Relaxed structures from a DFT study of Mn at the Σ13 (320)[001] symmetric tilt grain boundary in fcc Cu

They can include metastable forms and reference structures, such as a clean host or a free molecule. Learned potentials proposed many of the starting structures, and made any amorphous part.

A periodic cell (Cu149Mn, net moment 4.2 μB), relaxed in r2SCAN with the first 24 atoms held:
150
Lattice="5.3635 6.4461 0 -5.3635 6.4461 0 0 0 25.2424" pbc="T T T"
Cu -1.787 2.502 0
Cu 1.788 2.502 0
Cu -3.575 6.273 0
Cu 0 6.273 0
Cu 3.576 6.273 0
Cu 0 8.948 0
Cu -1.787 4.928 1.133
Cu 1.788 4.928 1.133
Cu 0 11.374 1.133
Cu 0 1.008 1.271
Cu -1.787 7.453 1.271
Cu 1.788 7.454 1.271
Cu 0 3.432 1.736
Cu -1.787 9.878 1.736
Cu 1.788 9.878 1.736
Cu 0 3.432 23.506
Cu -1.787 9.878 23.506
Cu 1.788 9.878 23.506
Cu 0 1.008 23.971
Cu -1.787 7.453 23.971
Cu 1.788 7.454 23.971
Cu -1.787 4.928 24.109
Cu 1.788 4.928 24.109
Cu 0 11.374 24.109
Cu -3.576 5.954 2.45
Cu 0 5.955 2.449
Cu 3.576 5.955 2.449
Cu -3.576 8.454 2.713
Cu -0.001 8.454 2.714
Cu 3.576 8.454 2.715
Cu -1.787 4.433 3.437
Cu 1.789 4.434 3.437
Cu 0 10.878 3.437
Cu 0.001 0.516 3.813
Cu -1.789 6.961 3.813
Cu 1.788 6.963 3.812
Cu 0.002 2.966 4.279
Cu -1.79 9.412 4.279
Cu 1.787 9.413 4.275
Cu -3.575 5.448 4.882
Cu 0.001 5.452 4.879
Cu 3.577 5.452 4.879
Cu -3.576 7.945 5.258
Cu -0.002 7.946 5.257
Cu 3.578 7.946 5.256
Cu -1.784 3.958 5.851
Cu 1.788 3.962 5.851
Cu -0.003 10.404 5.851
Cu -5.362 6.446 6.308
Cu -1.789 6.446 6.307
Cu 1.788 6.452 6.305
Cu 1.788 8.938 6.745
Cu 0.005 2.49 6.757
Cu -1.793 8.936 6.757
Cu -3.575 4.943 7.356
Cu 0.004 4.954 7.351
Cu 3.573 4.954 7.351
Cu -3.576 7.44 7.735
Cu -0.008 7.449 7.732
Cu 3.583 7.449 7.732
Cu -1.779 3.485 8.319
Cu 1.788 3.485 8.325
Cu -0.008 9.931 8.319
Cu -1.791 5.929 8.803
Cu 1.788 5.952 8.796
Cu 0.005 12.375 8.803
Cu 0.011 2.015 9.181
Cu -1.799 8.461 9.181
Cu 1.788 8.465 9.159
Cu -3.575 4.424 9.912
Cu 0.033 4.464 9.878
Cu 3.544 4.464 9.879
Cu -3.575 6.931 10.175
Cu 0.002 6.945 10.175
Cu 3.575 6.945 10.175
Cu -1.724 3.051 10.826
Cu -0.062 9.497 10.826
Cu 1.787 2.996 10.884
Cu -1.785 5.439 11.348
Cu -0.002 11.884 11.348
Cu 1.788 5.426 11.358
Cu -0.013 1.506 11.498
Cu -1.775 7.953 11.497
Mn 1.788 8.057 11.565
Cu -0.009 3.904 12.626
Cu -3.575 6.63 12.626
Cu -0.012 6.553 12.649
Cu 3.588 6.553 12.648
Cu -1.779 10.35 12.626
Cu 1.789 10.438 12.632
Cu -0.012 1.482 13.767
Cu -1.774 7.928 13.767
Cu -1.809 5.398 13.91
Cu 1.788 5.357 13.899
Cu 1.788 7.819 13.862
Cu 0.023 11.844 13.91
Cu -1.824 2.96 14.338
Cu 0.039 9.406 14.339
Cu 1.789 2.957 14.363
Cu -3.575 6.9 15.081
Cu -0.03 6.874 15.108
Cu 3.607 6.874 15.108
Cu -0.017 4.379 15.334
Cu 3.593 4.38 15.334
Cu -3.575 4.395 15.368
Cu 0.001 1.972 16.074
Cu -1.787 8.418 16.074
Cu 1.789 8.421 16.112
Cu 1.789 5.89 16.436
Cu -1.802 5.885 16.46
Cu 0.016 12.332 16.46
Cu -1.784 3.439 16.916
Cu 1.788 3.446 16.906
Cu -0.004 9.885 16.916
Cu -3.575 7.41 17.518
Cu -0.004 7.407 17.525
Cu 3.581 7.407 17.525
Cu -3.576 4.906 17.903
Cu 0.001 4.914 17.883
Cu 3.575 4.914 17.883
Cu 0.004 2.459 18.49
Cu -1.79 8.905 18.49
Cu 1.788 8.905 18.507
Cu -1.789 6.418 18.945
Cu 1.788 6.417 18.938
Cu 0.002 12.864 18.945
Cu -1.783 3.932 19.392
Cu 1.788 3.934 19.386
Cu -0.004 10.378 19.392
Cu -3.575 7.923 19.992
Cu -0.001 7.924 19.994
Cu 3.579 7.924 19.993
Cu -3.576 5.427 20.367
Cu 0.001 5.429 20.361
Cu 3.575 5.429 20.361
Cu 0.003 2.949 20.965
Cu -1.79 9.396 20.965
Cu 1.788 9.397 20.97
Cu 0 0.501 21.433
Cu -1.788 6.947 21.433
Cu 1.788 6.948 21.431
Cu -1.786 4.421 21.806
Cu 1.788 4.422 21.805
Cu -0.002 10.867 21.806
Cu -3.575 8.446 22.532
Cu 0 8.446 22.531
Cu 3.577 8.447 22.53
Cu -3.576 5.948 22.795
Cu 0.001 5.949 22.793
Cu 3.575 5.949 22.793

A slab (Cu149Mn, net moment 4.1 μB), relaxed in r2SCAN with the first 24 atoms held:
150
Lattice="5.3635 6.4461 0 -5.3635 6.4461 0 0 0 37.28" pbc="T T F"
Cu 0.001 3.443 16.398
Cu -1.787 9.889 16.398
Cu 1.788 9.889 16.398
Cu 0.001 1.024 16.873
Cu -1.787 7.47 16.873
Cu 1.788 7.47 16.873
Cu -1.787 4.942 17.011
Cu 1.788 4.942 17.011
Cu 0.001 11.388 17.011
Cu -1.787 2.52 18.138
Cu 1.788 2.519 18.138
Cu -3.575 6.287 18.144
Cu 0.001 6.287 18.144
Cu 3.576 6.287 18.144
Cu 0.001 8.966 18.138
Cu -1.787 4.937 19.281
Cu 1.788 4.937 19.281
Cu 0.001 11.383 19.281
Cu 0.001 1.023 19.424
Cu -1.787 7.469 19.424
Cu 1.788 7.469 19.424
Cu 0.001 3.444 19.907
Cu -1.787 9.89 19.907
Cu 1.788 9.89 19.907
Cu 0.001 1.497 6.509
Cu -1.786 7.944 6.509
Cu 1.789 7.944 6.509
Cu -1.787 5.476 6.939
Cu 1.789 5.476 6.939
Cu 0.001 11.922 6.939
Cu -1.787 2.987 7.359
Cu 1.789 2.987 7.359
Cu 0.001 9.433 7.359
Cu -3.574 6.945 7.828
Cu 0.001 6.945 7.828
Cu 3.577 6.945 7.828
Cu -3.574 4.457 8.281
Cu 0.001 4.457 8.281
Cu 3.577 4.457 8.281
Cu 0.001 2.007 8.865
Cu -1.787 8.453 8.865
Cu 1.789 8.453 8.865
Cu -1.787 5.962 9.346
Cu 1.789 5.962 9.346
Cu 0.001 12.408 9.346
Cu -1.787 3.486 9.824
Cu 1.789 3.486 9.824
Cu 0.001 9.932 9.824
Cu 0 7.45 10.346
Cu -3.575 7.45 10.346
Cu 3.576 7.45 10.346
Cu -3.575 4.964 10.797
Cu 0.001 4.964 10.797
Cu 3.576 4.963 10.797
Cu 0 2.488 11.332
Cu -1.787 8.934 11.332
Cu 1.788 8.934 11.332
Cu 0 0.013 11.823
Cu -1.788 6.46 11.824
Cu 1.788 6.46 11.824
Cu -1.788 3.964 12.284
Cu 1.788 3.964 12.284
Cu 0 10.409 12.284
Cu -3.575 7.951 12.849
Cu 0.001 7.951 12.849
Cu 3.576 7.951 12.849
Cu -3.575 5.461 13.259
Cu 0.001 5.461 13.259
Cu 3.576 5.461 13.259
Cu 0.001 2.972 13.833
Cu -1.787 9.418 13.833
Cu 1.789 9.418 13.833
Cu 0.001 0.527 14.32
Cu -1.787 6.973 14.32
Cu 1.789 6.973 14.32
Cu -1.787 4.44 14.703
Cu 1.789 4.44 14.703
Cu 0.001 10.886 14.703
Cu -3.575 8.464 15.41
Cu 0 8.464 15.41
Cu 3.576 8.463 15.41
Cu -3.575 5.968 15.691
Cu 0 5.968 15.691
Cu 3.576 5.968 15.692
Cu -3.575 5.969 20.596
Cu 0 5.969 20.596
Cu 3.577 5.969 20.595
Cu -3.576 8.463 20.882
Cu 0 8.464 20.878
Cu 3.577 8.463 20.882
Cu -1.788 4.443 21.594
Cu 1.789 4.442 21.593
Cu 0.001 10.886 21.593
Cu 0.001 0.527 21.973
Cu -1.788 6.973 21.974
Cu 1.79 6.972 21.973
Cu 0.001 2.975 22.46
Cu -1.79 9.418 22.459
Cu 1.791 9.418 22.459
Cu -3.576 5.462 23.027
Cu 0.001 5.464 23.03
Cu 3.579 5.462 23.027
Cu -3.577 7.953 23.443
Cu 0.002 7.954 23.432
Cu 3.58 7.953 23.443
Cu -1.786 3.966 24.018
Cu 1.788 3.966 24.018
Cu 0.001 10.404 24.014
Cu 0.001 0.013 24.472
Cu -1.794 6.461 24.468
Cu 1.796 6.461 24.468
Cu 0.001 2.489 24.962
Cu -1.79 8.933 24.959
Cu 1.792 8.933 24.959
Cu -3.585 4.959 25.485
Cu 0.001 4.976 25.492
Cu 3.587 4.959 25.485
Cu -3.58 7.455 25.948
Cu 0.001 7.456 25.928
Cu 3.582 7.454 25.948
Cu -1.78 3.484 26.482
Cu 1.782 3.484 26.482
Cu 0.001 9.917 26.494
Cu -1.807 5.958 26.951
Cu 1.809 5.958 26.951
Cu 0.001 12.408 26.961
Cu 0.001 1.998 27.448
Cu -1.805 8.469 27.442
Cu 1.808 8.469 27.442
Cu -3.575 4.485 27.962
Cu 0.001 4.458 27.955
Cu 3.578 4.485 27.962
Cu -3.567 6.986 28.432
Cu 3.57 6.986 28.432
Mn 0.002 6.972 28.455
Cu -1.793 2.993 29.015
Cu 1.797 2.993 29.015
Cu 0.002 9.453 29.021
Cu -1.81 5.463 29.509
Cu 1.814 5.463 29.508
Cu 0.002 11.936 29.467
Cu 0.002 1.539 29.926
Cu -1.805 7.981 29.971
Cu 1.809 7.981 29.971
Cu 0.002 4.016 30.36
Cu -1.765 10.454 30.384
Cu 1.769 10.454 30.384
Cu -3.599 6.489 30.798
Cu 0.002 6.487 30.843
Cu 3.602 6.489 30.798

A slab (Cu149Mn, net moment 4.3 μB), relaxed in r2SCAN with the first 24 atoms held:
150
Lattice="5.3635 6.4461 0 -5.3635 6.4461 0 0 0 37.28" pbc="T T F"
Cu 0.001 3.443 16.398
Cu -1.787 9.889 16.398
Cu 1.788 9.889 16.398
Cu 0.001 1.024 16.873
Cu -1.787 7.47 16.873
Cu 1.788 7.47 16.873
Cu -1.787 4.942 17.011
Cu 1.788 4.942 17.011
Cu 0.001 11.388 17.011
Cu -1.787 2.52 18.138
Cu 1.788 2.519 18.138
Cu -3.575 6.287 18.144
Cu 0.001 6.287 18.144
Cu 3.576 6.287 18.144
Cu 0.001 8.966 18.138
Cu -1.787 4.937 19.281
Cu 1.788 4.937 19.281
Cu 0.001 11.383 19.281
Cu 0.001 1.023 19.424
Cu -1.787 7.469 19.424
Cu 1.788 7.469 19.424
Cu 0.001 3.444 19.907
Cu -1.787 9.89 19.907
Cu 1.788 9.89 19.907
Cu 0.001 1.498 6.509
Cu -1.787 7.944 6.509
Cu 1.789 7.944 6.509
Cu -1.787 5.476 6.938
Cu 1.788 5.476 6.939
Cu 0 11.922 6.938
Cu -1.787 2.987 7.359
Cu 1.789 2.987 7.359
Cu 0.001 9.433 7.359
Cu -3.575 6.945 7.828
Cu 0.001 6.945 7.828
Cu 3.576 6.945 7.828
Cu -3.575 4.457 8.28
Cu 0.001 4.457 8.281
Cu 3.576 4.457 8.281
Cu 0.001 2.007 8.865
Cu -1.787 8.453 8.865
Cu 1.789 8.453 8.865
Cu -1.787 5.962 9.346
Cu 1.789 5.962 9.346
Cu 0.001 12.409 9.346
Cu -1.787 3.486 9.824
Cu 1.788 3.486 9.824
Cu 0 9.932 9.824
Cu -3.575 7.45 10.346
Cu 0 7.45 10.346
Cu 3.576 7.45 10.346
Cu -3.575 4.964 10.796
Cu 0 4.964 10.797
Cu 3.576 4.964 10.797
Cu 0 2.488 11.332
Cu -1.788 8.934 11.332
Cu 1.788 8.934 11.332
Cu 0 0.014 11.823
Cu -1.788 6.46 11.823
Cu 1.788 6.46 11.823
Cu -1.788 3.964 12.284
Cu 1.788 3.964 12.284
Cu 0 10.41 12.284
Cu -3.575 7.951 12.849
Cu 0 7.951 12.849
Cu 3.576 7.951 12.849
Cu -3.575 5.461 13.258
Cu 0 5.462 13.259
Cu 3.576 5.462 13.259
Cu 0.001 2.972 13.833
Cu -1.787 9.418 13.833
Cu 1.789 9.418 13.834
Cu 0.001 0.527 14.32
Cu -1.788 6.973 14.32
Cu 1.788 6.973 14.32
Cu -1.787 4.441 14.703
Cu 1.789 4.441 14.703
Cu 0.001 10.887 14.703
Cu -3.575 8.464 15.411
Cu 0 8.464 15.41
Cu 3.576 8.464 15.41
Cu -3.575 5.967 15.69
Cu 0 5.968 15.691
Cu 3.576 5.968 15.691
Cu -3.575 5.97 20.592
Cu 0.002 5.968 20.595
Cu 3.575 5.968 20.595
Cu -3.575 8.463 20.884
Cu 0 8.463 20.883
Cu 3.576 8.463 20.883
Cu -1.787 4.441 21.593
Cu 1.789 4.441 21.593
Cu 0 10.887 21.593
Cu -0.002 0.525 21.972
Cu -1.785 6.971 21.972
Cu 1.789 6.974 21.973
Cu 0.002 2.971 22.46
Cu -1.788 9.417 22.46
Cu 1.789 9.418 22.463
Cu -3.574 5.463 23.019
Cu 0.004 5.463 23.026
Cu 3.574 5.463 23.026
Cu -3.574 7.945 23.441
Cu 0.002 7.951 23.445
Cu 3.576 7.952 23.445
Cu -1.781 3.964 24.014
Cu 1.789 3.962 24.016
Cu -0.005 10.41 24.014
Cu 0 0.012 24.47
Cu -1.785 6.458 24.47
Cu 1.789 6.46 24.473
Cu 0.01 2.479 24.959
Cu -1.796 8.926 24.959
Cu 1.789 8.939 24.963
Cu -3.575 4.965 25.474
Cu 0.005 4.964 25.487
Cu 3.573 4.964 25.487
Cu 0.005 7.456 25.946
Cu 3.573 7.456 25.946
Cu -3.574 7.446 25.955
Cu -1.769 3.469 26.479
Cu 1.789 3.476 26.487
Cu -0.016 9.915 26.479
Cu -1.771 5.979 26.956
Cu 1.789 5.955 26.961
Cu -0.015 12.425 26.956
Cu 1.789 8.432 27.442
Cu 0.003 2.011 27.454
Cu -1.788 8.458 27.455
Mn -3.574 4.475 28
Cu -0.004 4.484 27.961
Cu 3.583 4.484 27.962
Cu -3.574 7.006 28.436
Cu -0.005 6.985 28.431
Cu 3.583 6.986 28.431
Cu -1.752 2.977 29.049
Cu 1.79 3.005 29.003
Cu -0.032 9.422 29.049
Cu -1.75 5.482 29.514
Cu 1.79 5.497 29.467
Cu -0.034 11.929 29.514
Cu 1.789 7.99 29.91
Cu 0.024 1.522 29.95
Cu -1.808 7.968 29.95
Cu 0.038 4.019 30.383
Cu 1.789 10.438 30.423
Cu -1.821 10.465 30.383
Cu -3.574 6.454 30.787
Cu 0.028 6.519 30.805
Cu 3.551 6.519 30.805

A slab (Cu149Mn, net moment 4.4 μB), relaxed in r2SCAN with the first 24 atoms held:
150
Lattice="5.3635 6.4461 0 -5.3635 6.4461 0 0 0 37.28" pbc="T T F"
Cu 0.001 3.443 16.398
Cu -1.787 9.889 16.398
Cu 1.788 9.889 16.398
Cu 0.001 1.024 16.873
Cu -1.787 7.47 16.873
Cu 1.788 7.47 16.873
Cu -1.787 4.942 17.011
Cu 1.788 4.942 17.011
Cu 0.001 11.388 17.011
Cu -1.787 2.52 18.138
Cu 1.788 2.519 18.138
Cu -3.575 6.287 18.144
Cu 0.001 6.287 18.144
Cu 3.576 6.287 18.144
Cu 0.001 8.966 18.138
Cu -1.787 4.937 19.281
Cu 1.788 4.937 19.281
Cu 0.001 11.383 19.281
Cu 0.001 1.023 19.424
Cu -1.787 7.469 19.424
Cu 1.788 7.469 19.424
Cu 0.001 3.444 19.907
Cu -1.787 9.89 19.907
Cu 1.788 9.89 19.907
Cu 0.001 1.498 6.51
Cu -1.787 7.944 6.51
Cu 1.788 7.944 6.51
Cu -1.787 5.476 6.939
Cu 1.788 5.476 6.939
Cu 0 11.922 6.939
Cu -1.787 2.987 7.36
Cu 1.788 2.987 7.359
Cu 0 9.433 7.359
Cu -3.575 6.945 7.829
Cu 0.001 6.945 7.829
Cu 3.576 6.945 7.829
Cu -3.575 4.457 8.281
Cu 0.001 4.457 8.281
Cu 3.576 4.457 8.281
Cu 0.001 2.007 8.866
Cu -1.787 8.453 8.866
Cu 1.788 8.453 8.866
Cu -1.787 5.962 9.347
Cu 1.788 5.962 9.347
Cu 0.001 12.408 9.346
Cu -1.788 3.486 9.824
Cu 1.788 3.486 9.824
Cu 0 9.932 9.824
Cu -3.576 7.45 10.347
Cu 0 7.45 10.347
Cu 3.576 7.45 10.347
Cu -3.576 4.964 10.797
Cu 0 4.964 10.797
Cu 3.576 4.964 10.797
Cu 0 2.488 11.333
Cu -1.788 8.934 11.333
Cu 1.788 8.934 11.333
Cu 0 0.013 11.824
Cu -1.788 6.46 11.824
Cu 1.788 6.46 11.824
Cu -1.788 3.964 12.284
Cu 1.788 3.964 12.284
Cu 0 10.41 12.284
Cu -3.576 7.951 12.85
Cu 0 7.951 12.85
Cu 3.576 7.951 12.85
Cu -3.575 5.461 13.259
Cu 0 5.461 13.259
Cu 3.576 5.461 13.259
Cu 0.001 2.972 13.834
Cu -1.787 9.418 13.834
Cu 1.788 9.418 13.834
Cu 0 0.527 14.32
Cu -1.787 6.973 14.32
Cu 1.788 6.973 14.32
Cu -1.787 4.441 14.703
Cu 1.789 4.441 14.703
Cu 0.001 10.887 14.703
Cu -3.575 8.464 15.41
Cu 0 8.464 15.41
Cu 3.576 8.464 15.411
Cu -3.575 5.968 15.691
Cu 0 5.968 15.691
Cu 3.576 5.968 15.691
Cu -3.575 5.968 20.595
Cu 0 5.968 20.595
Cu 3.576 5.968 20.595
Cu -3.575 8.463 20.882
Cu 0.001 8.463 20.882
Cu 3.576 8.463 20.882
Cu -1.787 4.442 21.593
Cu 1.789 4.442 21.593
Cu 0.001 10.887 21.594
Cu 0.001 0.527 21.971
Cu -1.787 6.972 21.973
Cu 1.788 6.973 21.973
Cu 0.001 2.973 22.46
Cu -1.787 9.418 22.459
Cu 1.789 9.418 22.459
Cu -3.576 5.462 23.026
Cu 0.001 5.463 23.026
Cu 3.578 5.462 23.026
Cu -3.574 7.951 23.441
Cu 0.001 7.952 23.441
Cu 3.576 7.951 23.441
Cu -1.787 3.965 24.015
Cu 1.79 3.965 24.015
Cu 0.001 10.409 24.019
Cu 0.001 0.013 24.468
Cu -1.788 6.46 24.47
Cu 1.79 6.46 24.47
Cu 0.001 2.483 24.957
Cu -1.786 8.933 24.959
Cu 1.789 8.933 24.959
Cu -3.574 4.965 25.486
Cu 0.001 4.966 25.483
Cu 3.576 4.965 25.486
Cu -3.576 7.452 25.945
Cu 0.001 7.455 25.942
Cu 3.578 7.452 25.945
Cu -1.778 3.475 26.476
Cu 1.781 3.475 26.476
Cu 0.001 9.93 26.493
Cu -1.787 5.965 26.953
Cu 1.789 5.965 26.953
Cu 0.001 12.408 26.961
Cu 0.002 1.994 27.449
Cu -1.783 8.458 27.434
Cu 1.786 8.458 27.434
Cu 0.002 4.476 27.946
Cu -3.558 4.47 27.952
Cu 3.561 4.47 27.952
Cu -3.562 6.989 28.427
Cu 0.001 6.974 28.407
Cu 3.565 6.989 28.427
Cu -1.768 2.983 28.991
Cu 1.772 2.983 28.991
Cu 0.002 9.425 29.026
Cu -1.78 5.48 29.464
Cu 1.784 5.48 29.464
Mn 0.001 11.913 29.552
Cu -1.775 7.984 29.903
Cu 1.778 7.984 29.903
Cu 0.002 1.543 29.967
Cu 0.002 4.028 30.363
Cu -1.86 10.432 30.396
Cu 1.863 10.432 30.396
Cu -3.504 6.519 30.827
Cu 0.001 6.506 30.777
Cu 3.507 6.52 30.827

A slab (Cu149Mn, net moment 4.7 μB), relaxed in r2SCAN with the first 24 atoms held:
150
Lattice="5.3635 6.4461 0 -5.3635 6.4461 0 0 0 37.28" pbc="T T F"
Cu 0.001 3.443 16.398
Cu -1.787 9.889 16.398
Cu 1.788 9.889 16.398
Cu 0.001 1.024 16.873
Cu -1.787 7.47 16.873
Cu 1.788 7.47 16.873
Cu -1.787 4.942 17.011
Cu 1.788 4.942 17.011
Cu 0.001 11.388 17.011
Cu -1.787 2.52 18.138
Cu 1.788 2.519 18.138
Cu -3.575 6.287 18.144
Cu 0.001 6.287 18.144
Cu 3.576 6.287 18.144
Cu 0.001 8.966 18.138
Cu -1.787 4.937 19.281
Cu 1.788 4.937 19.281
Cu 0.001 11.383 19.281
Cu 0.001 1.023 19.424
Cu -1.787 7.469 19.424
Cu 1.788 7.469 19.424
Cu 0.001 3.444 19.907
Cu -1.787 9.89 19.907
Cu 1.788 9.89 19.907
Cu 0.003 1.497 6.509
Cu -1.785 7.943 6.509
Cu 1.791 7.943 6.509
Cu -1.785 5.475 6.938
Cu 1.79 5.475 6.939
Cu 0.003 11.921 6.938
Cu -1.785 2.986 7.359
Cu 1.791 2.986 7.359
Cu 0.002 9.432 7.359
Cu -3.573 6.944 7.828
Cu 0.003 6.944 7.828
Cu 3.578 6.944 7.828
Cu -3.573 4.456 8.28
Cu 0.003 4.456 8.281
Cu 3.578 4.456 8.281
Cu 0.003 2.006 8.865
Cu -1.785 8.452 8.865
Cu 1.79 8.452 8.865
Cu -1.785 5.961 9.346
Cu 1.79 5.961 9.346
Cu 0.002 12.408 9.346
Cu -1.786 3.485 9.824
Cu 1.79 3.485 9.824
Cu 0.002 9.931 9.824
Cu -3.574 7.449 10.346
Cu 0.002 7.449 10.346
Cu 3.577 7.449 10.346
Cu -3.574 4.963 10.796
Cu 0.002 4.963 10.797
Cu 3.577 4.963 10.796
Cu 0.002 2.487 11.332
Cu -1.786 8.933 11.332
Cu 1.789 8.933 11.332
Cu 0.001 0.013 11.823
Cu -1.786 6.459 11.823
Cu 1.789 6.459 11.823
Cu -1.787 3.963 12.284
Cu 1.789 3.963 12.284
Cu 0.001 10.409 12.284
Cu -3.574 7.951 12.849
Cu 0.001 7.951 12.849
Cu 3.577 7.951 12.849
Cu -3.574 5.461 13.258
Cu 0.001 5.461 13.259
Cu 3.577 5.461 13.258
Cu 0.001 2.972 13.833
Cu -1.786 9.418 13.833
Cu 1.789 9.418 13.833
Cu 0.001 0.527 14.32
Cu -1.787 6.973 14.32
Cu 1.789 6.973 14.32
Cu -1.786 4.44 14.703
Cu 1.789 4.441 14.703
Cu 0.002 10.886 14.703
Cu -3.575 8.464 15.41
Cu 0.001 8.464 15.41
Cu 3.576 8.463 15.411
Cu -3.575 5.968 15.691
Cu 0.001 5.968 15.691
Cu 3.576 5.968 15.691
Cu -3.575 5.969 20.594
Cu 0.001 5.969 20.596
Cu 3.576 5.969 20.596
Cu -3.575 8.464 20.882
Cu 0 8.464 20.882
Cu 3.576 8.464 20.882
Cu -1.786 4.442 21.593
Cu 1.789 4.442 21.593
Cu 0 10.888 21.593
Cu 0.001 0.527 21.974
Cu -1.787 6.974 21.974
Cu 1.789 6.974 21.973
Cu 0.002 2.974 22.46
Cu -1.788 9.42 22.46
Cu 1.789 9.42 22.459
Cu -3.574 5.464 23.023
Cu 0.002 5.463 23.028
Cu 3.576 5.463 23.027
Cu -3.574 7.954 23.442
Cu 0.001 7.953 23.441
Cu 3.578 7.953 23.441
Cu -1.786 3.966 24.016
Cu 1.789 3.966 24.019
Cu 0.001 10.412 24.016
Cu 0.001 0.014 24.471
Cu -1.787 6.46 24.471
Cu 1.789 6.462 24.471
Cu 0.002 2.489 24.961
Cu -1.787 8.935 24.961
Cu 1.789 8.934 24.956
Cu -3.574 4.966 25.482
Cu 0.001 4.967 25.489
Cu 3.577 4.967 25.489
Cu -3.574 7.455 25.94
Cu 0.001 7.455 25.943
Cu 3.578 7.455 25.943
Cu -1.789 3.482 26.481
Cu 1.789 3.478 26.49
Cu 0.004 9.928 26.481
Cu -1.791 5.963 26.958
Cu 1.789 5.96 26.957
Cu 0.007 12.409 26.959
Cu 0.002 2.006 27.44
Cu -1.786 8.453 27.44
Cu 1.79 8.456 27.431
Cu -3.573 4.48 27.971
Cu -0.003 4.475 27.953
Cu 3.583 4.475 27.954
Cu -3.573 6.986 28.411
Cu 0.004 6.972 28.405
Cu 3.576 6.972 28.405
Cu -1.805 2.985 28.992
Cu 1.79 2.973 29.023
Cu 0.022 9.432 28.992
Cu 1.79 5.439 29.466
Cu -1.796 5.489 29.478
Cu 0.014 11.935 29.478
Cu -0.032 1.532 29.913
Cu 1.79 7.92 29.894
Cu -1.751 7.979 29.913
Cu -0.031 4.001 30.357
Cu -1.751 10.447 30.357
Mn 1.792 10.425 30.597
Cu 0.01 6.473 30.775
Cu 3.57 6.472 30.774
Cu -3.573 6.583 30.779
